Relaxed surfaces of NSc2Mg2 (P-3m1)

Miller indices refer to the conventional cell with roughly a = 3.2 Å, c = 10.5 Å. A slab's termination, or an adsorbate's site, needn't be the most stable one. Unless it was free, the lattice is the bulk crystal's, which may come from another functional.

A (0001) slab (4 Mg, 2 N and 4 Sc atoms, net moment 1.6 μB), relaxed in r2SCAN with the first 5 atoms held:
10
Lattice="3.2222 0 0 -1.6111 2.7905 0 0 0 33.0476" pbc="T T F"
Sc 1.611 0.93 12.755
N 0 0 13.965
Sc 0 1.86 15.175
Mg 1.611 0.93 17.873
Mg 0 1.86 20.479
Mg 1.611 0.93 7.433
Mg 0 1.86 10.063
Sc 1.611 0.93 23.159
N 0 0 24.388
Sc 0 1.86 25.576

A (01-12) slab (10 Mg, 5 N and 10 Sc atoms, net moment 1.3 μB), relaxed in r2SCAN:
25
Lattice="3.2222 0 0 0 11.823 0 0 0 25.2377" pbc="T T F"
Sc 0 9.002 7.546
Mg 1.611 2.977 7.641
N 1.611 10.409 7.745
Mg 1.611 6.167 7.883
Sc 0 0.104 7.978
Mg 0 4.33 9.974
Sc 1.611 10.261 9.956
N 0 11.789 10.165
Sc 1.611 1.459 10.384
Mg 0 7.485 10.364
Mg 1.611 5.644 12.408
Sc 0 11.635 12.393
N 1.611 1.317 12.619
Sc 0 2.823 12.845
Mg 1.611 8.814 12.83
Sc 1.611 1.175 14.853
Mg 0 6.972 14.873
N 0 2.668 15.073
Sc 1.611 4.196 15.282
Mg 0 10.127 15.263
Sc 0 2.531 17.259
Mg 1.611 8.291 17.355
N 1.611 4.049 17.493
Mg 1.611 11.481 17.597
Sc 0 5.456 17.692

A (01-11) slab (8 Mg, 4 N and 8 Sc atoms, net moment 1.5 μB), relaxed in r2SCAN:
20
Lattice="3.2222 0 0 -1.6111 10.7899 0 0 0 24.5593" pbc="T T F"
Mg 1.611 6.556 7.596
Sc 0 9.369 7.747
N 1.611 10.693 8.259
Sc 1.611 1.319 8.833
Mg 0 4.2 9.037
Mg 0 7.241 10.212
Sc 1.611 10.041 10.388
N 1.611 0.703 10.928
Sc 0 2.107 11.474
Mg 1.611 4.966 11.696
Mg 1.611 7.989 12.864
Sc 1.611 0.058 13.085
N 0 1.462 13.631
Sc 1.611 2.914 14.171
Mg 0 5.714 14.347
Mg 0 8.755 15.522
Sc 0 0.846 15.727
N 1.611 2.261 16.3
Sc 0 3.586 16.812
Mg 1.611 6.399 16.963

A (10-11) slab (8 Mg, 4 N and 8 Sc atoms, net moment 1.5 μB), relaxed in r2SCAN:
20
Lattice="3.2222 0 0 1.6111 10.7899 0 0 0 25.4097" pbc="T T F"
Sc 3.222 8.339 7.57
N 1.611 9.223 8.618
Mg 3.222 5.309 8.655
Mg 1.611 2.63 8.87
Sc 3.222 10.239 9.793
Sc 1.611 7.641 10.171
Mg 3.222 1.824 11.418
Mg 1.611 4.597 11.353
N 3.222 8.622 11.35
Sc 1.611 9.553 12.53
Sc 3.222 6.975 12.88
Mg 3.222 3.915 13.992
Mg 1.611 1.141 14.057
N 1.611 7.906 14.06
Sc 3.222 8.887 15.238
Sc 1.611 6.289 15.616
Mg 1.611 3.108 16.539
Mg 3.222 0.429 16.755
N 3.222 7.305 16.792
Sc 1.611 8.189 17.84

A (0001) slab (4 Mg, 2 N and 4 Sc atoms, net moment 0.2 μB), relaxed in r2SCAN:
10
Lattice="3.2222 0 0 -1.6111 2.7905 0 0 0 33.1392" pbc="T T F"
Mg 0 1.86 7.45
Sc 1.611 0.93 10.131
N 0 0 11.377
Sc 0 1.86 12.562
Mg 1.611 0.93 15.264
Mg 0 1.86 17.875
Sc 1.611 0.93 20.577
N 0 0 21.762
Sc 0 1.86 23.009
Mg 1.611 0.93 25.689

A (02-23) slab (16 Mg, 8 N and 16 Sc atoms, net moment 2.9 μB), relaxed in r2SCAN:
40
Lattice="3.2222 0 0 -1.6111 22.4638 0 0 0 24.7876" pbc="T T F"
Sc 0 9.238 7.546
Mg 1.611 6.432 7.73
N 1.611 10.61 7.901
Sc 0 12.082 8.308
Mg 1.611 14.973 8.262
Mg 1.611 18.123 8.859
Sc 0 20.982 8.853
N 1.611 22.359 9.193
Mg 0 4.264 9.437
Sc 1.611 1.378 9.58
Sc 1.611 10.213 10.094
Mg 0 7.423 10.248
N 0 11.711 10.469
Mg 0 16.079 10.726
Sc 1.611 13.171 10.835
Sc 1.611 21.99 11.386
Mg 0 19.172 11.471
N 1.611 1.031 11.74
Mg 1.611 5.351 11.988
Sc 0 2.497 12.106
Sc 0 11.335 12.682
Mg 1.611 8.481 12.799
N 1.611 12.801 13.047
Mg 1.611 17.123 13.317
Sc 0 14.305 13.402
Sc 1.611 0.661 13.953
Mg 1.611 20.216 14.061
N 0 2.12 14.319
Mg 0 6.409 14.539
Sc 1.611 3.619 14.693
Sc 1.611 12.454 15.208
Mg 0 9.567 15.351
N 0 13.937 15.594
Sc 1.611 15.313 15.935
Mg 0 18.173 15.929
Sc 0 1.749 16.48
Mg 0 21.323 16.525
N 1.611 3.222 16.887
Mg 1.611 7.4 17.058
Sc 0 4.594 17.242

A (01-13) slab (10 Mg, 5 N and 10 Sc atoms, net moment 1.6 μB), relaxed in r2SCAN:
25
Lattice="3.2222 0 0 -1.6111 13.3685 0 0 0 25.5964" pbc="T T F"
Mg 0 4.188 7.629
Sc 1.611 1.455 8.466
N 1.611 13.289 8.512
Sc 0 11.874 8.567
Mg 1.611 9.185 9.432
Mg 1.611 6.003 9.635
N 1.611 1.717 10.646
Sc 0 3.234 10.579
Sc 0 0.178 10.716
Mg 0 10.912 11.637
Mg 0 7.706 11.761
Sc 1.611 5.018 12.74
N 0 3.495 12.798
Sc 1.611 1.971 12.856
Mg 1.611 12.653 13.835
Mg 1.611 9.446 13.96
Sc 0 6.812 14.88
Sc 0 3.756 15.017
N 1.611 5.273 14.951
Mg 1.611 0.987 15.961
Mg 0 11.174 16.164
Sc 1.611 8.485 17.029
Sc 1.611 5.535 17.131
N 0 7.07 17.084
Mg 0 2.802 17.967

A (01-14) slab (12 Mg, 6 N and 12 Sc atoms, net moment 2.1 μB), relaxed in r2SCAN:
30
Lattice="3.2222 0 0 0 15.2717 0 0 0 27.5961" pbc="T T F"
Mg 0 4.068 7.643
Sc 1.611 1.442 8.843
N 0 15.201 9.104
Mg 1.611 6.12 9.368
Sc 1.611 13.808 9.366
Mg 0 11.254 10.601
Sc 0 3.505 10.675
N 1.611 2.007 10.962
Sc 0 0.5 11.249
Mg 0 8.128 11.271
Mg 1.611 13.288 12.536
Sc 1.611 5.581 12.592
N 0 4.076 12.84
Sc 1.611 2.571 13.101
Mg 1.611 10.131 13.128
Mg 0 0.067 14.468
Sc 0 7.627 14.495
N 1.611 6.122 14.756
Sc 0 4.617 15.004
Mg 0 12.182 15.06
Mg 1.611 2.07 16.325
Sc 1.611 9.698 16.347
N 0 8.191 16.634
Sc 1.611 6.692 16.922
Mg 1.611 14.215 16.995
Mg 0 4.077 18.228
Sc 0 11.662 18.23
N 1.611 10.268 18.493
Sc 0 8.755 18.753
Mg 1.611 6.129 19.953

A (30-32) slab (24 Mg, 12 N and 24 Sc atoms, net moment 4.5 μB), relaxed in r2SCAN with the first 26 atoms held:
60
Lattice="3.2222 0 0 0 31.7627 0 0 0 27.2293" pbc="T T F"
N 0 9.28 11.325
Sc 0 21.059 11.538
Mg 1.611 5.269 11.554
Mg 0 2.54 12.012
Sc 1.611 18.513 12.028
N 1.611 30.292 12.241
Sc 1.611 10.308 12.454
Mg 0 26.281 12.47
Sc 0 7.762 12.944
Mg 1.611 23.552 12.928
N 0 19.541 13.157
Mg 1.611 15.53 13.386
Sc 0 31.32 13.369
Mg 0 12.801 13.844
Sc 1.611 28.774 13.86
N 1.611 8.79 14.073
Mg 0 4.779 14.301
Sc 1.611 20.569 14.285
Mg 1.611 2.05 14.759
Sc 0 18.023 14.776
N 0 29.801 14.988
Sc 0 9.818 15.201
Mg 1.611 25.791 15.217
Sc 1.611 7.272 15.691
Mg 0 23.061 15.675
N 1.611 19.05 15.904
Sc 0 8.742 7.567
Mg 1.611 16.562 8.047
Mg 0 13.877 8.453
Sc 1.611 29.755 8.484
N 1.611 9.69 8.558
Mg 0 5.783 8.849
Mg 1.611 3.103 9.353
Sc 0 19.058 9.36
N 0 30.703 9.474
Sc 0 10.785 9.661
Mg 1.611 26.793 9.759
Sc 1.611 8.222 10.217
Mg 0 24.117 10.266
N 1.611 19.972 10.418
Sc 1.611 0.035 10.578
Mg 0 16.062 10.721
Mg 1.611 13.277 11.096
Sc 0 29.235 11.131
Mg 0 15.042 16.109
Sc 1.611 30.856 16.099
Mg 1.611 12.278 16.536
Sc 0 28.294 16.652
N 0 8.353 16.83
Mg 1.611 4.214 16.96
Sc 0 20.112 17.025
Mg 0 1.537 17.471
Sc 1.611 17.558 17.502
Sc 1.611 9.284 17.829
N 1.611 29.389 17.754
Mg 0 25.221 17.88
Mg 1.611 22.533 18.393
N 0 18.567 18.66
Sc 0 30.338 18.745
Sc 1.611 19.537 19.647

A (02-21) slab (16 Mg, 8 N and 16 Sc atoms, net moment 3.1 μB), relaxed in r2SCAN with the first 16 atoms held:
40
Lattice="3.2222 0 0 -1.6111 21.0316 0 0 0 26.6671" pbc="T T F"
Mg 1.611 4.491 11.484
N 0 11.071 11.541
Mg 1.611 17.652 11.599
Sc 0 20.449 12.163
Sc 1.611 12.394 12.303
N 0 0.74 12.924
Mg 0 15.192 12.867
Mg 1.611 7.321 12.982
Sc 0 10.119 13.546
Sc 1.611 2.063 13.685
Mg 0 4.861 14.249
N 1.611 11.441 14.307
Mg 0 18.022 14.365
Sc 1.611 20.82 14.929
Sc 0 12.764 15.068
Mg 1.611 15.562 15.632
Mg 1.611 6.664 7.574
Sc 0 9.429 8.094
Mg 0 4.239 8.783
N 1.611 10.673 8.785
Mg 0 17.324 8.929
Sc 1.611 20.106 9.448
Sc 0 11.991 9.551
Mg 1.611 14.806 10.124
N 1.611 0.288 10.162
Mg 0 7.007 10.28
Sc 1.611 9.726 10.795
Sc 0 1.669 10.862
N 1.611 1.092 15.691
Mg 0 7.695 15.726
Sc 1.611 10.512 16.303
Sc 0 2.453 16.438
Mg 1.611 5.187 16.97
N 0 11.832 17.077
Mg 1.611 18.39 17.11
Sc 1.611 0.174 17.678
Sc 1.611 13.078 17.766
Mg 0 15.859 18.3
N 0 1.495 18.465
Sc 1.611 2.729 19.097

A (03-31) slab (24 Mg, 12 N and 24 Sc atoms, net moment 4.9 μB), relaxed in r2SCAN with the first 24 atoms held:
60
Lattice="3.2222 0 0 -1.6111 31.3928 0 0 0 27.4158" pbc="T T F"
Mg 0 25.317 11.627
Sc 1.611 12.166 11.867
N 0 0.496 11.975
Sc 0 20.219 12.082
Mg 1.611 7.068 12.322
Mg 0 14.936 12.554
Sc 1.611 1.784 12.794
N 1.611 21.507 12.901
Sc 0 9.838 13.009
Mg 0 28.079 13.249
Mg 0 4.554 13.48
Sc 0 22.795 13.72
N 1.611 11.126 13.828
Sc 1.611 30.849 13.935
Mg 0 17.697 14.175
Mg 1.611 25.565 14.407
Sc 0 12.414 14.647
N 1.611 0.744 14.754
Sc 1.611 20.467 14.862
Mg 0 7.316 15.102
Mg 1.611 15.184 15.333
Sc 0 2.032 15.573
N 0 21.755 15.681
Sc 1.611 10.086 15.788
Sc 0 9.42 7.567
N 1.611 10.623 8.258
Sc 1.611 30.427 8.491
Mg 0 17.271 8.765
Sc 0 11.905 9.105
N 1.611 0.233 9.187
Sc 1.611 20.025 9.377
Mg 0 6.866 9.589
Mg 1.611 14.693 9.805
Sc 0 1.515 10.036
N 0 21.24 10.118
Sc 1.611 9.573 10.239
Mg 1.611 27.872 10.511
Mg 1.611 4.308 10.723
Sc 1.611 22.525 10.949
N 0 10.899 11.048
Sc 0 30.574 11.168
Mg 1.611 17.471 11.455
Mg 1.611 28.343 16.023
Mg 1.611 4.742 16.191
Sc 1.611 23.066 16.485
N 0 11.436 16.586
Sc 0 31.113 16.769
Mg 1.611 17.954 16.938
Mg 0 25.762 17.115
Sc 1.611 12.596 17.37
N 0 1.064 17.529
Sc 0 20.748 17.628
Mg 1.611 7.452 17.807
Mg 0 15.363 18.01
Sc 1.611 2.246 18.296
N 1.611 22.03 18.451
Mg 0 28.455 18.735
Mg 0 4.988 18.912
Sc 0 23.244 19.197
Mg 1.611 25.981 19.834

A (01-13) slab (20 Mg, 10 N and 20 Sc atoms, net moment 5.2 μB), relaxed in r2SCAN:
50
Lattice="3.2222 0 0 0 26.7371 0 0 0 25.8433" pbc="T T F"
N 0 0.178 7.675
Sc 1.611 1.696 7.741
Sc 1.611 25.479 7.684
Mg 0 22.651 8.371
Mg 0 19.316 8.628
Mg 1.611 9.356 8.809
Mg 1.611 5.99 8.871
Sc 1.611 16.444 9.431
N 0 14.898 9.488
Sc 1.611 13.477 9.597
Sc 0 0.31 9.916
N 1.611 1.863 9.876
Sc 0 3.37 9.87
Mg 1.611 24.332 10.642
Mg 1.611 21.089 10.683
Mg 0 10.964 10.863
Mg 0 7.721 10.974
Sc 0 18.251 11.537
N 1.611 16.745 11.597
Sc 0 15.198 11.686
Sc 1.611 5.113 12.035
Sc 1.611 2.063 12.106
N 0 3.594 12.09
Mg 1.611 12.689 12.8
Mg 0 22.804 12.914
Mg 0 26.039 12.929
Mg 1.611 9.417 13.043
Sc 1.611 20.043 13.737
Sc 1.611 16.992 13.809
N 0 18.512 13.754
N 1.611 5.361 14.247
Sc 0 6.908 14.157
Sc 0 3.854 14.306
Mg 0 14.385 14.869
Mg 0 11.141 14.98
Mg 1.611 1.017 15.16
Mg 1.611 24.511 15.201
Sc 0 21.795 15.928
Sc 0 18.736 15.973
N 1.611 20.243 15.967
Sc 1.611 8.629 16.247
Sc 1.611 5.662 16.413
N 0 7.208 16.356
Mg 1.611 12.749 17.034
Mg 1.611 16.115 16.973
Mg 0 2.79 17.216
Mg 0 26.192 17.473
Sc 1.611 20.41 18.102
N 0 21.928 18.168
Sc 1.611 23.364 18.16

A (20-21) slab (16 Mg, 8 N and 16 Sc atoms, net moment 3.1 μB), relaxed in r2SCAN with the first 16 atoms held:
40
Lattice="3.2222 0 0 1.6111 21.0316 0 0 0 26.7454" pbc="T T F"
N 3.222 9.59 11.298
Sc 1.611 18.845 11.599
Mg 1.611 5.593 11.702
Mg 3.222 2.886 12.278
Sc 1.611 10.666 12.381
N 3.222 19.921 12.681
Sc 3.222 8.144 12.982
Mg 1.611 15.924 13.085
Mg 3.222 13.217 13.661
Sc 1.611 20.997 13.764
N 1.611 9.22 14.064
Sc 3.222 18.475 14.365
Mg 3.222 5.223 14.468
Mg 1.611 2.516 15.044
Sc 3.222 10.296 15.147
N 1.611 19.551 15.447
Sc 3.222 8.94 7.579
N 1.611 9.953 8.524
Sc 3.222 19.233 8.941
Mg 3.222 6.004 8.962
Mg 1.611 3.343 9.59
Sc 3.222 11.012 9.637
N 1.611 20.227 9.889
Sc 1.611 8.48 10.224
Mg 3.222 16.321 10.379
Sc 1.611 0.339 10.947
Mg 1.611 13.582 10.92
Sc 1.611 7.777 15.804
Mg 3.222 15.572 15.85
Mg 1.611 12.809 16.342
Sc 3.222 20.657 16.508
N 3.222 8.922 16.841
Mg 1.611 4.775 17.156
Sc 1.611 18.12 17.174
Mg 3.222 2.121 17.769
Sc 1.611 9.905 17.848
N 3.222 19.264 18.228
Mg 1.611 15.096 18.515
Mg 3.222 12.447 19.048
Sc 1.611 20.253 19.179

A (11-23) slab (16 Mg, 8 N and 16 Sc atoms, net moment 6.2 μB), relaxed in r2SCAN:
40
Lattice="5.581 0 0 2.7905 11.489 0 0 0 26.1494" pbc="T T F"
Sc 6.678 7.798 7.483
Mg 1.705 4.549 7.988
N 2.775 8.641 8.136
Mg 0.814 1.537 8.411
Sc 4.428 9.827 8.363
Sc 3.73 6.957 8.965
Mg 4.58 3.864 9.299
N 5.577 8.152 9.316
Mg 3.618 0.822 9.609
Sc 7.429 9.224 9.97
Sc 6.497 6.346 10.367
Mg 1.88 3.208 10.804
N 2.795 7.434 10.893
Mg 0.916 0.12 11.108
Sc 4.67 8.54 11.38
Sc 3.727 5.66 11.83
Mg 4.664 2.516 12.162
N 5.583 6.747 12.347
Mg 6.5 10.971 12.536
Sc 7.436 7.842 12.841
Sc 6.517 4.969 13.308
Mg 1.872 1.84 13.614
N 2.789 6.064 13.803
Mg 3.707 10.295 13.988
Sc 4.644 7.152 14.319
Sc 3.701 4.271 14.769
Mg 4.665 1.202 15.041
N 5.577 5.377 15.257
Mg 6.492 9.603 15.345
Sc 1.875 6.466 15.782
Sc 0.942 3.587 16.179
Mg 1.963 0.501 16.54
N 2.795 4.659 16.834
Mg 3.792 8.947 16.85
Sc 4.642 5.854 17.184
Mg 7.558 11.275 17.739
Sc 3.944 2.985 17.787
N 5.596 4.17 18.013
Mg 6.667 8.262 18.162
Sc 1.694 5.013 18.666

A (10-10) slab (8 Mg, 4 N and 8 Sc atoms, net moment 1.7 μB), relaxed in r2SCAN with the first 8 atoms held:
20
Lattice="3.2222 0 0 0 10.4228 0 0 0 26.062" pbc="T T F"
N 0 0 11.171
Sc 1.611 1.21 12.101
Mg 1.611 6.515 12.101
Mg 0 3.908 13.031
Sc 0 9.213 13.031
N 1.611 0 13.961
Sc 0 1.21 14.891
Mg 0 6.515 14.891
Sc 0 9.272 7.573
N 1.611 10.406 8.37
Sc 0 1.185 9.329
Mg 0 6.547 9.358
Mg 1.611 3.904 10.264
Sc 1.611 9.184 10.251
Mg 1.611 3.853 15.747
Sc 1.611 9.221 15.874
N 0 0.069 16.752
Sc 1.611 1.176 17.623
Mg 1.611 6.406 17.6
Mg 0 3.852 18.477

A (30-31) slab (24 Mg, 12 N and 24 Sc atoms, net moment 4.8 μB), relaxed in r2SCAN with the first 24 atoms held:
60
Lattice="3.2222 0 0 1.6111 31.3928 0 0 0 27.3993" pbc="T T F"
N 1.611 30.897 11.503
Sc 3.222 21.638 11.611
Mg 1.611 13.861 11.851
Mg 3.222 26.921 12.082
Sc 1.611 19.144 12.322
N 3.222 9.885 12.43
Sc 1.611 0.627 12.537
Mg 1.611 24.242 12.777
Mg 1.611 5.91 13.009
Sc 1.611 29.526 13.249
N 3.222 20.267 13.356
Sc 1.611 11.008 13.464
Mg 3.222 3.231 13.704
Mg 1.611 16.292 13.935
Sc 3.222 8.515 14.175
N 3.222 30.649 14.283
Sc 1.611 21.39 14.39
Mg 3.222 13.613 14.63
Mg 1.611 26.673 14.862
Sc 3.222 18.896 15.102
N 1.611 9.637 15.209
Sc 3.222 0.379 15.317
Mg 3.222 23.994 15.557
Mg 3.222 5.662 15.788
Mg 1.611 6.431 7.594
Sc 1.611 30.028 7.807
Mg 3.222 3.812 8.241
Mg 1.611 16.854 8.527
Sc 3.222 9.016 8.693
N 3.222 31.058 8.712
Mg 3.222 14.215 9.163
Mg 1.611 27.194 9.342
Sc 3.222 19.455 9.615
Sc 3.222 0.855 9.715
N 1.611 10.047 9.655
Mg 3.222 24.571 10.076
Mg 3.222 6.19 10.315
Sc 3.222 29.743 10.493
Sc 3.222 11.24 10.631
N 1.611 20.458 10.59
Mg 1.611 3.458 10.925
Mg 3.222 16.591 11.236
Sc 1.611 8.747 11.418
N 1.611 19.994 16.133
Sc 3.222 29.276 16.079
Sc 3.222 10.791 16.234
Mg 1.611 2.951 16.427
Mg 3.222 16.041 16.687
Sc 1.611 8.295 16.94
N 1.611 30.464 17.086
Sc 3.222 21.161 17.16
Mg 1.611 13.336 17.359
Mg 3.222 26.33 17.567
Sc 1.611 18.658 17.859
Sc 1.611 0.105 17.99
N 3.222 9.407 18
Mg 1.611 23.692 18.307
Sc 1.611 10.466 18.896
N 3.222 19.766 18.923
Sc 1.611 20.821 19.82

A (20-23) slab (16 Mg, 8 N and 16 Sc atoms, net moment 2.2 μB), relaxed in r2SCAN with the first 18 atoms held:
40
Lattice="3.2222 0 0 1.6111 22.4638 0 0 0 26.5915" pbc="T T F"
Sc 3.222 17.528 11.334
N 3.222 7.592 11.354
Sc 1.611 20.12 11.373
Mg 1.611 11.565 11.947
Mg 3.222 14.331 12.055
Sc 3.222 5.776 12.629
N 1.611 18.304 12.648
Sc 1.611 8.368 12.668
Mg 3.222 22.277 13.242
Mg 3.222 2.579 13.35
N 1.611 6.552 13.943
Sc 1.611 16.488 13.924
Sc 3.222 19.08 13.963
Mg 3.222 10.526 14.536
Mg 1.611 13.291 14.645
Sc 1.611 4.736 15.218
N 3.222 17.264 15.238
Sc 3.222 7.329 15.257
Sc 3.222 7.805 7.567
Mg 3.222 4.636 8.249
Mg 1.611 1.928 8.257
N 1.611 8.543 8.724
Sc 1.611 18.609 8.861
Mg 3.222 12.668 9.46
Mg 1.611 15.417 9.508
Sc 3.222 9.4 10.026
N 3.222 19.299 10.039
Sc 1.611 6.778 10.059
Mg 3.222 0.888 10.708
Mg 1.611 3.638 10.863
Mg 1.611 1.482 15.823
Mg 1.611 21.231 15.777
Sc 3.222 15.432 16.519
Sc 1.611 18.06 16.535
N 3.222 5.554 16.556
Mg 1.611 9.448 17.082
Mg 3.222 12.186 17.13
Sc 1.611 6.265 17.722
N 1.611 16.285 17.834
Sc 3.222 16.946 19.028

A (01-15) slab (14 Mg, 7 N and 14 Sc atoms, net moment 3.2 μB), relaxed in r2SCAN:
35
Lattice="3.2222 0 0 -1.6111 17.4158 0 0 0 28.9556" pbc="T T F"
Mg 0 3.888 7.646
Sc 1.611 1.417 9.125
Mg 1.611 6.124 9.14
N 1.611 17.361 9.552
Sc 0 16.002 9.966
Sc 0 3.672 10.721
Mg 0 8.312 10.784
N 1.611 2.209 11.17
Mg 1.611 13.593 11.462
Sc 0 0.746 11.623
Sc 1.611 5.943 12.38
Mg 1.611 10.534 12.442
N 0 4.471 12.812
Sc 1.611 3.005 13.235
Mg 0 15.826 13.164
Sc 0 8.181 14.065
Mg 0 12.739 14.084
N 1.611 6.707 14.478
Mg 0 0.675 14.871
Sc 0 5.233 14.891
Sc 1.611 10.409 15.721
Mg 1.611 15.003 15.791
N 0 8.942 16.143
Mg 1.611 2.879 16.513
Sc 1.611 7.47 16.576
Sc 0 12.668 17.332
Mg 0 17.237 17.493
N 1.611 11.204 17.786
Mg 0 5.101 18.171
Sc 0 9.742 18.235
Sc 1.611 14.827 18.989
N 0 13.469 19.403
Mg 1.611 7.29 19.816
Sc 1.611 11.996 19.831
Mg 0 9.525 21.31

A (01-16) slab (16 Mg, 8 N and 16 Sc atoms, net moment 0.6 μB), relaxed in r2SCAN:
40
Lattice="3.2222 0 0 0 19.7222 0 0 0 29.8925" pbc="T T F"
Mg 0 3.734 7.652
Mg 1.611 6.085 8.95
Sc 1.611 1.399 9.332
N 0 19.678 9.88
Mg 0 8.406 10.406
Sc 1.611 18.366 10.398
Sc 0 3.771 10.731
N 1.611 2.352 11.311
Mg 1.611 10.736 11.846
Sc 0 0.931 11.874
Mg 0 16.086 12.083
Sc 1.611 6.17 12.194
N 0 4.735 12.751
Sc 1.611 3.319 13.297
Mg 0 13.113 13.305
Mg 1.611 18.451 13.606
Sc 0 8.542 13.665
N 1.611 7.105 14.223
Sc 0 5.673 14.757
Mg 1.611 15.456 14.768
Mg 0 1.127 15.124
Sc 1.611 10.91 15.136
N 0 9.478 15.67
Sc 1.611 8.041 16.227
Mg 0 17.854 16.286
Mg 1.611 3.47 16.588
Sc 0 13.264 16.595
N 1.611 11.848 17.141
Sc 0 10.413 17.699
Mg 1.611 0.497 17.81
Mg 0 5.847 18.047
Sc 1.611 15.652 18.019
N 0 14.23 18.581
Sc 1.611 12.812 19.162
Mg 1.611 8.177 19.486
Sc 0 17.939 19.495
N 1.611 16.627 20.013
Sc 0 15.184 20.561
Mg 0 10.498 20.942
Mg 1.611 12.849 22.24

A (11-24) slab (16 Mg, 8 N and 16 Sc atoms, net moment 6.7 μB), relaxed in r2SCAN:
40
Lattice="5.581 0 0 0 12.2542 0 0 0 25.8622" pbc="T T F"
Sc 1.129 8.739 7.53
Mg 1.845 5.461 7.715
N 2.792 9.532 8.281
Sc 4.444 10.673 8.619
Mg 4.645 4.605 8.937
Sc 3.739 7.75 8.905
Mg 3.61 1.631 9.022
N 0.009 8.894 9.376
Mg 0.821 0.762 10.193
Sc 0.931 6.971 10.226
Sc 1.855 9.891 10.168
Mg 1.855 3.824 10.28
N 2.803 8.01 10.878
Sc 4.678 9.052 11.47
Sc 3.725 6.143 11.617
Mg 3.704 12.162 11.553
Mg 4.662 2.996 11.662
N 0.002 7.165 12.24
Mg 1.875 2.148 12.918
Sc 1.855 8.2 12.86
Mg 0.915 11.346 12.944
Sc 0.935 5.294 13.002
N 2.788 6.329 13.622
Sc 4.647 7.351 14.245
Mg 3.71 10.498 14.2
Mg 4.668 1.332 14.309
Sc 3.693 4.442 14.392
N 5.569 5.484 14.985
Sc 1.86 6.523 15.636
Mg 0.936 9.67 15.583
Mg 1.97 0.478 15.669
Sc 0.935 3.603 15.695
N 2.781 4.6 16.486
Mg 4.761 11.863 16.84
Mg 3.726 8.889 16.925
Sc 4.632 5.744 16.957
Sc 3.927 2.821 17.244
N 5.58 3.962 17.581
Mg 0.945 8.033 18.147
Sc 1.662 4.755 18.333

A (21-33) slab (22 Mg, 11 N and 22 Sc atoms, net moment 6.9 μB), relaxed in r2SCAN:
55
Lattice="8.5251 0 0 0.6089 10.8925 0 0 0 26.3682" pbc="T T F"
Sc 0.681 8.409 7.56
Mg 2.777 2.695 8.204
N 2.313 9.28 8.339
Mg 1.065 5.234 8.416
Sc 6.215 8.005 8.485
Sc 4.035 10.358 8.675
Mg 8.389 2.366 9.062
N 7.966 8.959 9.146
Mg 6.624 4.906 9.466
Sc 3.006 7.655 9.52
Mg 5.369 2 9.923
Sc 1.162 10.127 9.892
N 4.868 8.782 10.016
Mg 3.64 4.634 10.428
Sc 8.528 7.342 10.513
Sc 6.701 9.82 10.778
Mg 2.385 1.652 11.015
N 1.83 8.445 11.189
Mg 0.638 4.295 11.413
Sc 5.477 7.098 11.457
Sc 3.68 9.503 11.832
Mg 7.857 1.385 11.981
N 7.305 8.143 12.16
Mg 6.091 4.007 12.398
Sc 2.451 6.777 12.532
Mg 4.85 1.085 12.945
Sc 0.609 9.192 12.863
N 4.263 7.829 13.184
Mg 3.066 3.68 13.423
Sc 7.916 6.466 13.505
Sc 6.074 8.88 13.837
Mg 1.825 0.758 13.97
N 1.22 7.514 14.208
Mg 8.585 3.38 14.387
Sc 4.846 6.155 14.536
Sc 3.048 8.56 14.911
Mg 7.279 0.47 14.956
N 6.695 7.212 15.179
Mg 5.531 3.113 15.354
Sc 1.824 5.837 15.59
Mg 4.277 0.131 15.941
Sc 8.523 8.316 15.855
Mg 2.547 2.765 16.445
N 3.657 6.876 16.352
Sc 7.363 5.53 16.476
Sc 5.519 8.002 16.848
Mg 1.901 10.751 16.902
N 0.559 6.699 17.222
Mg 8.052 2.399 17.307
Sc 4.491 5.3 17.694
Sc 2.31 7.653 17.883
N 6.212 6.377 18.029
Mg 7.46 10.424 17.952
Mg 5.14 2.07 18.165
Sc 7.844 7.248 18.809

A (10-12) slab (10 Mg, 5 N and 10 Sc atoms, net moment 1.2 μB), relaxed in r2SCAN with the first 9 atoms held:
25
Lattice="3.2222 0 0 0 11.823 0 0 0 27.5666" pbc="T T F"
Sc 1.611 5.926 12.414
Mg 0 11.756 12.37
Sc 0 8.499 12.736
Mg 1.611 2.67 12.78
N 0 6.554 13.805
Mg 1.611 10.438 14.83
Sc 0 4.609 14.874
Mg 0 1.352 15.24
Sc 1.611 7.182 15.197
Sc 1.611 8.512 7.61
Mg 0 2.578 7.661
Mg 1.611 5.281 7.941
N 0 9.106 8.844
Mg 1.611 1.269 9.984
Sc 0 7.2 9.965
Sc 1.611 9.804 10.233
Mg 0 3.993 10.421
N 1.611 7.886 11.355
N 1.611 5.224 16.274
Mg 0 9.134 17.216
Sc 1.611 3.274 17.355
Mg 1.611 0.005 17.604
Sc 0 5.89 17.638
N 0 3.991 18.748
Sc 1.611 4.526 20.006

A (11-25) slab (18 Mg, 9 N and 18 Sc atoms, net moment 6.8 μB), relaxed in r2SCAN:
45
Lattice="5.581 0 0 2.7905 13.1729 0 0 0 27.3284" pbc="T T F"
Mg 1.812 5.074 7.7
Sc 6.716 8.328 7.863
N 2.798 9.038 8.698
Mg 4.673 4.039 8.84
Sc 3.747 7.2 9.117
Sc 4.448 10.14 9.152
N 5.595 8.294 9.721
Mg 0.818 0.121 9.88
Mg 1.852 3.106 10.066
Sc 6.516 6.285 10.359
Sc 7.439 9.2 10.605
Mg 6.406 12.305 10.959
N 2.806 7.251 11.11
Mg 4.633 2.172 11.345
Sc 3.722 5.305 11.641
Sc 4.678 8.218 11.812
Mg 3.702 11.305 12.224
N 5.586 6.27 12.386
Mg 1.863 1.225 12.625
Sc 0.932 4.334 12.936
Sc 1.865 7.237 13.103
Mg 6.498 10.348 13.518
N 2.791 5.291 13.664
Mg 4.664 0.234 13.81
Sc 3.716 3.346 14.225
Sc 4.649 6.249 14.393
Mg 3.718 9.357 14.703
N 5.576 4.313 14.942
Mg 4.67 12.45 15.104
Sc 0.903 2.364 15.516
Sc 1.859 5.277 15.687
Mg 6.529 8.411 15.983
N 2.775 3.331 16.219
Mg 7.547 11.45 16.37
Sc 3.723 1.383 16.724
Sc 4.646 4.297 16.969
Mg 3.729 7.476 17.262
Mg 4.763 10.462 17.449
N 5.567 2.288 17.607
Sc 1.133 0.442 18.177
Sc 1.834 3.382 18.212
Mg 6.489 6.543 18.488
N 2.783 1.544 18.631
Sc 4.446 2.254 19.465
Mg 3.769 5.509 19.629
